Relaxed structures from a DFT study of the aqueous cleavage of the Si-C bond of SiF-CH2 at a corner of the cage Si4(CH2)6, whose other corners bear H (a cluster model of SiC) by acid hydrolysis with H3O⁺; 3 further explicit waters

They can include metastable forms and fragments. Learned potentials proposed many of the starting structures.

The reactants' complex (6 C, 1 F, 24 H, 4 O and 4 Si atoms, charge +1, singlet), relaxed in B3LYP-D4 in a continuum of water:
39
pbc="F F F"
F 1.908 0.986 -1.246
Si 1.084 -0.2 -0.431
C 2.262 -1.579 -0.042
Si 1.356 -2.955 0.879
C -0.05 -3.563 -0.209
Si -1.248 -2.176 -0.623
C -1.927 -1.476 0.983
Si -0.552 -0.823 2.084
C 0.634 -2.232 2.455
C 0.39 0.511 1.135
C -0.291 -0.813 -1.513
O 0.605 2.619 -3.085
O -0.659 3.765 -1.173
O -2.586 2.234 -0.413
O 1.068 3.991 0.729
H 3.092 -1.207 0.584
H 2.693 -1.986 -0.973
H 2.303 -4.065 1.19
H -0.593 -4.372 0.311
H 0.361 -3.987 -1.141
H -2.352 -2.67 -1.495
H -2.478 -2.267 1.521
H -2.647 -0.667 0.765
H -1.107 -0.248 3.343
H 1.451 -1.868 3.103
H 0.1 -3.023 3.011
H 1.202 0.903 1.774
H -0.298 1.342 0.905
H -0.978 0.014 -1.766
H 0.117 -1.214 -2.458
H 1.214 2.021 -2.611
H 1.173 3.225 -3.587
H -0.159 3.329 -1.959
H 0.001 3.855 -0.398
H -1.417 3.142 -0.886
H -2.308 1.306 -0.351
H -3.33 2.233 -1.038
H 1.084 3.195 1.285
H 0.883 4.723 1.341

The products' complex (6 C, 1 F, 24 H, 4 O and 4 Si atoms, charge +1, singlet), relaxed in B3LYP-D4 in a continuum of water:
39
pbc="F F F"
F 3.021 2.085 1.315
Si 1.609 1.605 0.644
C 1.57 2.123 -1.123
Si -0.116 1.901 -1.947
C -1.394 2.781 -0.887
Si -1.477 2.039 0.837
C -1.885 0.205 0.742
Si -1.92 -0.552 -0.978
C -0.535 0.073 -2.085
C -1.878 -2.421 -0.869
C 0.215 2.28 1.643
O 1.526 -3.665 0.858
O 0.878 -1.698 2.669
O 1.629 -0.05 0.69
O 2.459 -1.985 -0.717
H 2.34 1.577 -1.696
H 1.827 3.197 -1.166
H -0.058 2.517 -3.304
H -1.14 3.853 -0.815
H -2.386 2.711 -1.37
H -2.499 2.75 1.657
H -1.155 -0.35 1.355
H -2.874 0.021 1.197
H -3.206 -0.132 -1.613
H -0.819 -0.164 -3.126
H 0.376 -0.511 -1.874
H -2.713 -2.805 -0.26
H -1.939 -2.883 -1.868
H 0.382 3.366 1.764
H 0.217 1.832 2.652
H 1.211 -3.066 1.579
H 2.052 -2.767 -0.111
H 0.734 -4.114 0.52
H -0.046 -1.613 2.957
H 1.402 -1.692 3.487
H 1.335 -0.556 1.494
H -0.935 -2.747 -0.399
H 2.044 -2.027 -1.597
H 2.148 -1.118 -0.254

An intermediate (6 C, 1 F, 24 H, 4 O and 4 Si atoms, charge +1, singlet), relaxed in B3LYP-D4 in a continuum of water:
39
pbc="F F F"
F -0.328 -1.712 2.524
Si 0.186 -1.415 1.004
C 1.562 -0.186 1.033
Si 2.217 0.176 -0.692
C 2.688 -1.438 -1.521
Si 1.253 -2.642 -1.586
C -0.175 -1.818 -2.514
Si -0.628 -0.137 -1.927
C 0.822 0.962 -1.697
C -1.342 -0.688 0.143
C 0.674 -2.986 0.171
O -1.902 2.364 -0.148
O 0.144 3.328 1.374
O -3.192 1.435 2.087
O -0.805 1.766 3.423
H 2.386 -0.596 1.644
H 1.224 0.751 1.506
H 3.359 1.124 -0.627
H 3.048 -1.233 -2.545
H 3.522 -1.902 -0.965
H 1.615 -3.904 -2.28
H 0.15 -1.651 -3.561
H -1.06 -2.475 -2.546
H -1.875 0.434 -2.46
H 1.202 1.146 -2.722
H 0.521 1.932 -1.273
H -2.019 -0.4 0.975
H -1.979 -1.387 -0.423
H 1.498 -3.46 0.733
H -0.177 -3.689 0.15
H -1.128 2.792 0.298
H -2.199 2.987 -0.828
H -1.37 0.388 -0.207
H 1.029 3.056 1.086
H -0.071 2.743 2.143
H -2.885 1.84 1.24
H -3.887 2.022 2.419
H -0.392 0.9 3.558
H -1.685 1.575 3.013
